Relaxed structures: Fm-3m Mg2Si(110) on P63mc BeO(11-20)

2 cells of Mg2Si(110) on 3 of BeO(11-20), with [1-10] along [1-100]; the film is strained by +4.2% and +3.6% in the plane and −1.5% along its normal. The learned potential PET-MAD placed the film on the substrate, for up to three pairs of terminations. DFT then relaxed up to 6 Å on each side of the interface, with the rest of the substrate held and the rest of the film rigid, and the same atoms of each slab alone.

The interface (72 Be, 40 Mg, 72 O and 20 Si atoms), relaxed in r2SCAN+rVV10:
204
Lattice="0 4.657 0 -13.0987 0 0 0 0 50.4" pbc="T T F"
O -10.342 0.756 6.953
O -5.976 0.756 6.953
O -1.61 0.756 6.953
O -12.526 3.904 6.954
O -8.159 3.904 6.954
O -3.793 3.904 6.954
Be -8.84 0.61 7.134
Be -4.474 0.61 7.134
Be -0.107 0.61 7.134
Be -11.024 4.052 7.134
Be -6.658 4.052 7.134
Be -2.291 4.052 7.134
O -12.561 1.551 8.249
Be -10.913 1.57 8.217
O -8.194 1.551 8.249
Be -6.546 1.57 8.217
O -3.828 1.551 8.249
Be -2.18 1.57 8.217
Be -13.096 3.09 8.217
O -10.378 3.108 8.248
Be -8.73 3.09 8.217
O -6.012 3.108 8.248
Be -4.364 3.09 8.217
O -1.646 3.108 8.248
O -10.383 0.781 9.606
Be -8.737 0.772 9.622
O -6.017 0.781 9.606
Be -4.371 0.772 9.622
O -1.651 0.781 9.606
Be -0.004 0.772 9.622
O -12.566 3.877 9.607
Be -10.92 3.886 9.623
O -8.2 3.877 9.607
Be -6.554 3.886 9.623
O -3.833 3.877 9.607
Be -2.188 3.886 9.623
O -12.566 1.552 10.944
Be -10.916 1.552 10.944
O -8.2 1.552 10.944
Be -6.549 1.552 10.944
O -3.833 1.552 10.944
Be -2.183 1.552 10.944
O -10.383 3.105 10.944
Be -8.733 3.105 10.944
O -6.016 3.105 10.944
Be -4.366 3.105 10.944
O -1.65 3.105 10.944
Be 0 3.105 10.944
O -10.383 0.776 12.288
Be -8.733 0.776 12.288
O -6.016 0.776 12.288
Be -4.366 0.776 12.288
O -1.65 0.776 12.288
Be 0 0.776 12.288
O -12.566 3.881 12.288
Be -10.916 3.881 12.288
O -8.2 3.881 12.288
Be -6.549 3.881 12.288
O -3.833 3.881 12.288
Be -2.183 3.881 12.288
O -12.566 1.552 13.633
Be -10.916 1.552 13.633
O -8.2 1.552 13.633
Be -6.549 1.552 13.633
O -3.833 1.552 13.633
Be -2.183 1.552 13.633
O -10.383 3.105 13.633
Be -8.733 3.105 13.633
O -6.016 3.105 13.633
Be -4.366 3.105 13.633
O -1.65 3.105 13.633
Be 0 3.105 13.633
O -10.383 0.776 14.977
Be -8.733 0.776 14.977
O -6.016 0.776 14.977
Be -4.366 0.776 14.977
O -1.65 0.776 14.977
Be 0 0.776 14.977
O -12.566 3.881 14.977
Be -10.916 3.881 14.977
O -8.2 3.881 14.977
Be -6.549 3.881 14.977
O -3.833 3.881 14.977
Be -2.183 3.881 14.977
O -12.566 1.552 16.321
Be -10.916 1.552 16.321
O -8.2 1.552 16.321
Be -6.549 1.552 16.321
O -3.833 1.552 16.321
Be -2.183 1.552 16.321
O -10.383 3.105 16.321
Be -8.733 3.105 16.321
O -6.016 3.105 16.321
Be -4.366 3.105 16.321
O -1.65 3.105 16.321
Be 0 3.105 16.321
O -10.375 0.783 17.659
Be -8.725 0.781 17.674
O -6.014 0.759 17.661
Be -4.369 0.767 17.669
O -1.651 0.773 17.663
Be 0 0.79 17.667
O -12.565 3.897 17.663
Be -10.92 3.89 17.668
O -8.201 3.884 17.664
Be -6.55 3.867 17.666
O -3.827 3.874 17.66
Be -2.176 3.876 17.673
Be -6.542 1.517 19.019
O -3.837 1.532 19.025
Be -2.184 1.543 18.992
O -12.56 1.587 18.981
Be -10.92 1.575 18.964
O -8.194 1.56 19.022
Be -13.092 3.139 19.02
O -10.387 3.126 19.023
Be -8.734 3.113 18.993
O -6.012 3.07 18.979
Be -4.372 3.082 18.965
O -1.645 3.097 19.021
O -10.356 0.797 20.339
O -3.806 3.859 20.339
O -6.021 0.677 20.362
Be -4.39 0.714 20.413
Be -8.712 0.797 20.409
O -1.643 0.753 20.355
Be -13.087 0.856 20.391
Be -6.537 3.8 20.39
Be -10.938 3.943 20.413
O -8.192 3.904 20.354
Be -2.162 3.86 20.409
O -12.57 3.98 20.362
Be -10.997 1.764 21.374
Be -4.449 2.894 21.375
Be -2.266 1.629 21.484
Be -8.815 3.028 21.484
O -12.48 1.767 21.555
O -5.932 2.889 21.553
Be -6.606 1.454 21.694
O -3.784 1.543 21.715
O -8.204 1.64 21.723
O -1.655 3.017 21.723
O -10.333 3.114 21.714
Be -0.057 3.202 21.696
Si -13.05 0.057 23.895
Mg -4.97 2.127 23.917
Mg -11.522 2.521 23.918
Si -6.5 4.593 23.895
Mg -8.004 2.129 23.961
Mg -1.455 2.522 23.963
Mg -11.412 0.062 26.039
Si -3.228 2.298 25.988
Si -9.777 2.352 25.987
Mg -4.864 4.588 26.039
Mg -1.584 0.018 26.054
Mg -8.132 4.633 26.053
Mg -11.428 2.346 28.233
Mg -8.107 2.321 28.235
Mg -4.879 2.304 28.233
Mg -1.558 2.329 28.235
Si -13.042 0.012 28.266
Si -6.493 4.638 28.266
Si -9.765 2.324 30.441
Si -3.216 2.324 30.441
Mg -11.394 4.654 30.441
Mg -8.139 4.654 30.44
Mg -4.845 4.654 30.441
Mg -1.59 4.654 30.44
Mg -11.414 2.326 32.641
Mg -8.12 2.325 32.642
Mg -4.864 2.326 32.641
Mg -1.57 2.325 32.642
Si -13.04 4.652 32.642
Si -6.49 4.652 32.642
Si -9.765 2.324 34.843
Si -3.216 2.324 34.843
Mg -11.394 4.654 34.843
Mg -8.139 4.654 34.842
Mg -4.845 4.654 34.843
Mg -1.59 4.654 34.842
Mg -11.414 2.326 37.043
Mg -8.12 2.325 37.044
Mg -4.864 2.326 37.043
Mg -1.57 2.325 37.044
Si -13.04 4.652 37.044
Si -6.49 4.652 37.044
Si -9.765 2.324 39.245
Si -3.216 2.324 39.245
Mg -11.394 4.654 39.245
Mg -8.139 4.654 39.244
Mg -4.845 4.654 39.245
Mg -1.59 4.654 39.244
Mg -11.396 2.325 41.45
Mg -8.139 2.325 41.452
Mg -4.846 2.325 41.45
Mg -1.59 2.325 41.452
Si -13.041 4.654 41.492
Si -6.492 4.654 41.492
Mg -11.229 4.651 43.504
Mg -8.316 4.653 43.501
Mg -4.68 4.651 43.504
Mg -1.767 4.653 43.501
Si -9.77 2.321 43.626
Si -3.22 2.321 43.626

The strained slab of Fm-3m Mg2Si(110) alone (40 Mg and 20 Si atoms), relaxed in r2SCAN+rVV10:
60
Lattice="0 4.657 0 -13.0987 0 0 0 0 33.6" pbc="T T F"
Si -12.992 4.649 6.929
Si -6.442 4.649 6.93
Mg -11.54 2.323 7.061
Mg -7.901 2.322 7.058
Mg -4.989 2.324 7.061
Mg -1.352 2.322 7.058
Si -9.716 2.324 9.066
Si -3.167 2.324 9.068
Mg -11.364 4.652 9.109
Mg -8.066 4.652 9.11
Mg -4.815 4.652 9.11
Mg -1.516 4.652 9.111
Mg -11.38 2.324 11.302
Mg -8.051 2.324 11.302
Mg -4.832 2.324 11.303
Mg -1.501 2.324 11.303
Si -12.988 4.651 11.333
Si -6.439 4.651 11.332
Si -9.714 2.323 13.485
Si -3.165 2.323 13.485
Mg -11.343 4.653 13.486
Mg -8.088 4.653 13.485
Mg -4.794 4.653 13.486
Mg -1.539 4.653 13.485
Mg -11.363 2.325 15.686
Mg -8.069 2.324 15.687
Mg -4.813 2.325 15.686
Mg -1.519 2.324 15.687
Si -12.989 4.651 15.686
Si -6.439 4.651 15.686
Si -9.714 2.323 17.887
Si -3.165 2.323 17.887
Mg -11.343 4.653 17.888
Mg -8.088 4.653 17.887
Mg -4.794 4.653 17.888
Mg -1.539 4.653 17.887
Mg -11.363 2.325 20.088
Mg -8.069 2.324 20.089
Mg -4.813 2.325 20.088
Mg -1.519 2.324 20.089
Si -12.989 4.651 20.088
Si -6.439 4.651 20.088
Si -9.714 2.323 22.289
Si -3.165 2.323 22.289
Mg -11.343 4.653 22.29
Mg -8.088 4.653 22.289
Mg -4.794 4.653 22.29
Mg -1.539 4.653 22.289
Mg -11.345 2.324 24.495
Mg -8.088 2.325 24.496
Mg -4.795 2.324 24.495
Mg -1.539 2.325 24.496
Si -12.99 4.653 24.537
Si -6.441 4.653 24.537
Mg -11.178 4.651 26.549
Mg -8.265 4.652 26.546
Mg -4.629 4.651 26.549
Mg -1.716 4.652 26.546
Si -9.719 2.321 26.671
Si -3.169 2.321 26.671
